Relaxed structures: C2/m Ni3Sn4(001) on Pnma SrHfO3(010)

3 cells of Ni3Sn4(001) on 2 of SrHfO3(010), with [130] along [101]; the film is strained by −4.8% and −4.9% in the plane and +5.4% along its normal. The learned potential PET-MAD placed the film on the substrate, for up to three pairs of terminations. DFT then relaxed up to 6 Å on each side of the interface, with the rest of the substrate held and the rest of the film rigid, and the same atoms of each slab alone.

The interface (20 Hf, 27 Ni, 60 O, 36 Sn and 20 Sr atoms), relaxed in r2SCAN+rVV10:
163
Lattice="5.7614 5.779 0 -5.7614 5.779 0 0 0 48" pbc="T T F"
O -2.52 2.734 6.696
O -0.359 5.622 6.695
O 5.402 5.622 6.695
O -2.52 8.513 6.696
Sr -0.113 3.11 6.839
Sr -2.763 5.997 6.835
Sr 2.999 5.997 6.835
Sr -0.113 8.889 6.839
O 1.177 1.712 8.457
O -4.055 4.602 8.458
O 1.706 4.602 8.458
O 1.177 7.491 8.457
Hf 0.015 0.022 8.691
Hf -2.896 2.91 8.691
Hf 2.866 2.91 8.691
Hf 0.015 5.801 8.691
O -1.184 4.08 8.979
O -1.693 6.971 8.979
O 4.068 6.971 8.979
O -1.184 9.859 8.979
Sr -0.018 2.741 10.791
O 2.497 2.986 10.774
Sr -2.86 5.629 10.79
Sr 2.902 5.629 10.79
O -5.375 5.875 10.774
O 0.386 5.875 10.774
Sr -0.018 8.52 10.791
O 2.497 8.765 10.774
O -1.258 4.152 12.514
O -1.622 7.042 12.514
O 4.139 7.042 12.514
O -1.259 9.931 12.514
Hf 0 0 12.805
Hf -2.881 2.889 12.805
Hf 2.881 2.889 12.805
Hf 0 5.779 12.805
O 1.258 1.627 13.097
O -4.139 4.516 13.097
O 1.622 4.516 13.097
O 1.259 7.406 13.097
O -2.488 2.81 14.842
Sr 0.03 3.031 14.842
O -0.393 5.7 14.842
O 5.369 5.7 14.842
Sr -2.91 5.92 14.842
Sr 2.851 5.92 14.842
O -2.488 8.589 14.842
Sr 0.03 8.81 14.842
O 1.258 1.627 16.587
O -4.139 4.516 16.587
O 1.622 4.516 16.587
O 1.259 7.406 16.587
Hf 0 0 16.878
Hf -2.881 2.889 16.878
Hf 2.881 2.889 16.878
Hf 0 5.779 16.878
O -1.258 4.152 17.17
O -1.622 7.042 17.17
O 4.139 7.042 17.17
O -1.259 9.931 17.17
Sr -0.03 2.748 18.915
O 2.488 2.969 18.915
Sr -2.851 5.638 18.915
Sr 2.91 5.638 18.915
O -5.369 5.858 18.915
O 0.393 5.858 18.915
Sr -0.03 8.527 18.915
O 2.488 8.748 18.915
O -1.645 7.027 20.639
O 4.167 7.057 20.622
O -1.273 9.941 20.613
O -1.263 4.167 20.814
Hf 0.014 5.807 20.947
Hf 2.867 8.644 20.931
Hf -2.883 8.655 20.938
Hf 0.008 11.538 20.952
O 1.223 7.45 21.087
O 1.258 1.623 21.239
O 1.606 4.515 21.248
O -4.131 4.514 21.268
Sr -0.032 2.965 22.995
O 5.28 5.651 22.995
Sr 2.806 5.834 23.014
Sr -2.811 5.854 23.043
O -0.206 6.091 23.022
O 3.113 8.334 22.969
O -2.394 8.671 22.969
Sr 0.105 8.737 23.033
O 1.381 1.499 24.428
O -4.211 4.389 24.588
O 1.506 4.433 24.616
O -1.344 4.26 24.733
Hf 2.842 2.893 24.895
Hf -5.691 5.789 24.926
Hf -2.828 2.902 24.953
Hf -0.061 5.787 25.025
O 1.338 7.329 25.116
O -1.732 7.028 25.295
O 4.359 7.165 25.277
O -1.211 9.876 25.376
Ni 1.229 7.365 27.19
Ni -0.815 1.514 27.251
Ni -2.481 7.24 27.272
Sn -0.678 9.05 27.376
Sn 1.198 3.076 27.536
Sn -2.62 3.316 27.78
Sn -4.549 5.785 27.981
Sn -0.566 5.744 28.142
Sn 3.059 5.781 28.067
Ni 3.194 3.521 29.037
Ni -0.636 3.491 29.204
Ni 1.131 9.354 29.156
Sn -0.696 1.208 30.015
Sn -2.609 7.028 29.984
Sn 1.237 7.084 30.068
Sn 1.283 3.861 30.722
Sn -2.614 3.86 30.76
Ni -4.521 5.571 30.81
Ni -0.683 5.577 30.825
Ni 3.136 5.577 30.849
Sn -0.735 9.651 30.766
Ni -2.613 5.842 32.549
Ni 1.228 5.842 32.549
Ni 5.069 5.842 32.549
Sn 1.228 1.765 32.679
Sn -0.692 7.544 32.679
Sn 3.149 7.544 32.679
Sn -0.693 4.392 33.352
Sn 3.148 4.392 33.352
Sn 1.228 10.171 33.352
Ni -0.693 2.169 34.336
Ni -2.613 7.948 34.336
Ni 1.228 7.948 34.336
Sn -2.613 5.729 35.32
Sn 1.227 5.729 35.32
Sn 5.068 5.729 35.32
Sn 1.228 2.58 35.989
Sn -0.693 8.359 35.989
Sn 3.148 8.359 35.989
Ni -0.693 4.279 36.122
Ni 3.148 4.279 36.122
Ni 1.227 10.059 36.122
Ni -2.614 4.561 37.818
Ni 1.227 4.561 37.818
Ni -0.693 10.34 37.818
Sn -4.535 6.244 37.975
Sn -0.694 6.244 37.975
Sn 3.147 6.244 37.975
Sn -0.694 3.08 38.587
Sn -2.614 8.859 38.587
Sn 1.227 8.859 38.587
Ni -0.695 0.792 39.569
Ni -2.616 6.571 39.569
Ni 1.225 6.571 39.569
Sn -2.616 4.392 40.744
Sn 1.225 4.392 40.744
Sn -0.696 10.171 40.744
Ni -0.697 2.811 41.095
Ni -2.617 8.59 41.095
Ni 1.224 8.59 41.095
Sn -4.536 6.949 41.294
Sn -0.695 6.949 41.294
Sn 3.146 6.949 41.294

The strained slab of C2/m Ni3Sn4(001) alone (27 Ni and 36 Sn atoms), relaxed in r2SCAN+rVV10:
63
Lattice="5.7614 5.779 0 -5.7614 5.779 0 0 0 28" pbc="T T F"
Sn -2.593 3.155 7.099
Sn 1.248 3.156 7.099
Sn -0.673 8.935 7.099
Ni -0.672 1.516 7.267
Ni -2.593 7.295 7.267
Ni 1.248 7.295 7.267
Sn -4.513 5.743 7.695
Sn -0.673 5.743 7.694
Sn 3.168 5.743 7.694
Ni -0.673 3.526 8.782
Ni 3.168 3.526 8.782
Ni 1.248 9.305 8.782
Sn -0.673 1.25 9.784
Sn -2.593 7.029 9.784
Sn 1.248 7.028 9.783
Sn -2.593 3.846 10.376
Sn 1.248 3.846 10.376
Sn -0.672 9.625 10.376
Ni -4.513 5.524 10.525
Ni -0.673 5.524 10.526
Ni 3.168 5.524 10.525
Ni -2.593 5.822 12.211
Ni 1.248 5.822 12.211
Ni 5.089 5.822 12.211
Sn 1.248 1.745 12.342
Sn -0.672 7.524 12.342
Sn 3.169 7.524 12.342
Sn -0.673 4.372 13.015
Sn 3.168 4.372 13.015
Sn 1.248 10.151 13.015
Ni -0.673 2.149 13.998
Ni -2.593 7.928 13.998
Ni 1.248 7.928 13.998
Sn -2.594 5.709 14.982
Sn 1.247 5.709 14.982
Sn 5.088 5.709 14.982
Sn 1.248 2.56 15.652
Sn -0.673 8.339 15.652
Sn 3.168 8.339 15.652
Ni -0.673 4.259 15.784
Ni 3.167 4.259 15.784
Ni 1.247 10.038 15.784
Ni -2.594 4.541 17.481
Ni 1.247 4.541 17.481
Ni -0.674 10.32 17.481
Sn -4.515 6.224 17.638
Sn -0.674 6.224 17.638
Sn 3.167 6.224 17.638
Sn -0.674 3.06 18.249
Sn -2.594 8.839 18.249
Sn 1.247 8.839 18.249
Ni -0.675 0.772 19.232
Ni -2.596 6.551 19.232
Ni 1.245 6.551 19.232
Sn -2.596 4.372 20.407
Sn 1.245 4.372 20.407
Sn -0.676 10.151 20.407
Ni -0.677 2.791 20.757
Ni -2.597 8.57 20.757
Ni 1.244 8.57 20.757
Sn -4.516 6.929 20.957
Sn -0.675 6.929 20.957
Sn 3.165 6.929 20.957

The interface (20 Hf, 27 Ni, 60 O, 36 Sn and 20 Sr atoms), relaxed in r2SCAN+rVV10:
163
Lattice="5.7614 5.779 0 -5.7614 5.779 0 0 0 48" pbc="T T F"
O -1.347 4.239 6.522
O -1.528 7.13 6.529
O 4.234 7.13 6.529
O -1.347 10.018 6.522
Hf -2.824 2.899 6.779
Hf -0.056 5.787 6.779
Hf 5.706 5.787 6.779
Hf -2.824 8.678 6.779
O 1.383 1.493 6.96
O -4.259 4.384 6.96
O 1.503 4.384 6.96
O 1.383 7.272 6.96
Sr 0.044 2.965 8.589
Sr -2.925 5.855 8.592
Sr 2.836 5.855 8.592
Sr 0.044 8.744 8.589
O -2.511 2.837 8.718
O -0.365 5.722 8.717
O 5.396 5.722 8.717
O -2.511 8.616 8.718
O 1.238 1.646 10.458
O -4.118 4.537 10.461
O 1.643 4.537 10.461
O 1.238 7.425 10.458
Hf 2.87 2.878 10.764
Hf 0.008 5.767 10.764
Hf 2.87 8.657 10.764
Hf 0.008 11.546 10.764
O -1.258 4.152 11.042
O -1.622 7.042 11.042
O 4.139 7.042 11.042
O -1.259 9.931 11.042
Sr -0.03 2.748 12.787
O 2.488 2.969 12.787
Sr -2.851 5.638 12.787
Sr 2.91 5.638 12.787
O -5.369 5.858 12.787
O 0.393 5.858 12.787
Sr -0.03 8.527 12.787
O 2.488 8.748 12.787
O -1.258 4.152 14.532
O -1.622 7.042 14.532
O 4.139 7.042 14.532
O -1.259 9.931 14.532
Hf 0 0 14.824
Hf -2.881 2.889 14.824
Hf 2.881 2.889 14.824
Hf 0 5.779 14.824
O 1.258 1.627 15.115
O -4.139 4.516 15.115
O 1.622 4.516 15.115
O 1.259 7.406 15.115
O -2.488 2.81 16.86
Sr 0.03 3.031 16.86
O -0.393 5.7 16.86
O 5.369 5.7 16.86
Sr -2.91 5.92 16.86
Sr 2.851 5.92 16.86
O -2.488 8.589 16.86
Sr 0.03 8.81 16.86
O 1.258 1.627 18.605
O -4.139 4.516 18.605
O 1.622 4.516 18.605
O 1.259 7.406 18.605
Hf 0 0 18.897
Hf -2.881 2.889 18.897
Hf 2.881 2.889 18.897
Hf 0 5.779 18.897
O -1.258 4.152 19.188
O -1.622 7.042 19.188
O 4.139 7.042 19.188
O -1.259 9.931 19.188
Sr -0.03 2.74 20.913
Sr -2.846 5.622 20.913
Sr 2.892 5.652 20.93
O 0.38 5.846 20.904
Sr -0.016 8.511 20.919
O 2.501 8.766 20.905
O 2.491 2.983 20.96
O -5.371 5.866 20.973
O -1.205 4.106 22.679
O -1.673 7.033 22.696
O 4.138 6.982 22.711
O -1.204 9.893 22.758
Hf -2.869 2.901 22.977
Hf 2.863 2.925 23.015
Hf -5.734 5.773 23.018
Hf -0.003 5.782 22.967
O 1.236 7.434 23.084
O -4.073 4.575 23.237
O 1.668 4.572 23.246
O 1.219 1.671 23.355
Sr 0.004 8.633 24.803
O -2.561 2.683 24.928
Sr -0.143 3.142 24.944
O -0.377 5.812 24.931
Sr 2.932 5.988 24.872
Sr -2.83 6.052 24.869
O -2.478 8.616 25.073
O 5.434 5.571 25.174
Ni -2.43 8.957 27.014
Sn -0.446 10.737 27.306
Sn 1.4 4.869 27.645
Ni 1.357 8.975 27.724
Sn -2.37 4.722 27.761
Ni -0.422 3.193 27.928
Sn -0.566 7.431 28.12
Sn 1.519 1.699 28.194
Sn 3.364 7.476 28.239
Ni 3.464 5.158 29.084
Ni -4.399 5.225 29.201
Ni -0.469 5.251 29.341
Sn -2.365 8.739 30.187
Sn 1.406 8.728 30.255
Sn -0.467 2.967 30.364
Sn 1.511 5.547 30.812
Sn -2.438 5.553 30.849
Sn 5.27 5.558 30.853
Ni -4.292 7.239 30.971
Ni -0.484 7.223 30.981
Ni 3.355 7.236 31.013
Ni -0.475 1.759 32.691
Ni -2.396 7.538 32.691
Ni 1.445 7.538 32.691
Sn -2.395 3.461 32.821
Sn 1.446 3.461 32.821
Sn -0.475 9.24 32.821
Sn -4.316 6.087 33.494
Sn -0.475 6.087 33.494
Sn 3.366 6.087 33.494
Ni -0.475 3.865 34.477
Ni 3.366 3.865 34.477
Ni 1.445 9.644 34.477
Sn -0.475 1.645 35.461
Sn -2.396 7.424 35.461
Sn 1.445 7.424 35.461
Sn -2.396 4.275 36.131
Sn 1.445 4.275 36.131
Sn -0.475 10.054 36.131
Ni -4.317 5.975 36.263
Ni -0.476 5.975 36.263
Ni 3.365 5.975 36.263
Ni -0.476 0.478 37.96
Ni -2.396 6.257 37.96
Ni 1.444 6.257 37.96
Sn 1.444 2.161 38.117
Sn -0.477 7.94 38.117
Sn 3.364 7.94 38.117
Sn -4.317 4.776 38.728
Sn -0.476 4.776 38.728
Sn 3.365 4.776 38.728
Ni -0.478 2.487 39.711
Ni -2.398 8.267 39.711
Ni 1.443 8.267 39.711
Sn -2.399 6.088 40.886
Sn 1.442 6.088 40.886
Sn 5.283 6.088 40.886
Ni -4.32 4.506 41.236
Ni -0.479 4.506 41.236
Ni 3.362 4.506 41.236
Sn -2.398 2.865 41.436
Sn 1.443 2.865 41.436
Sn -0.478 8.644 41.436
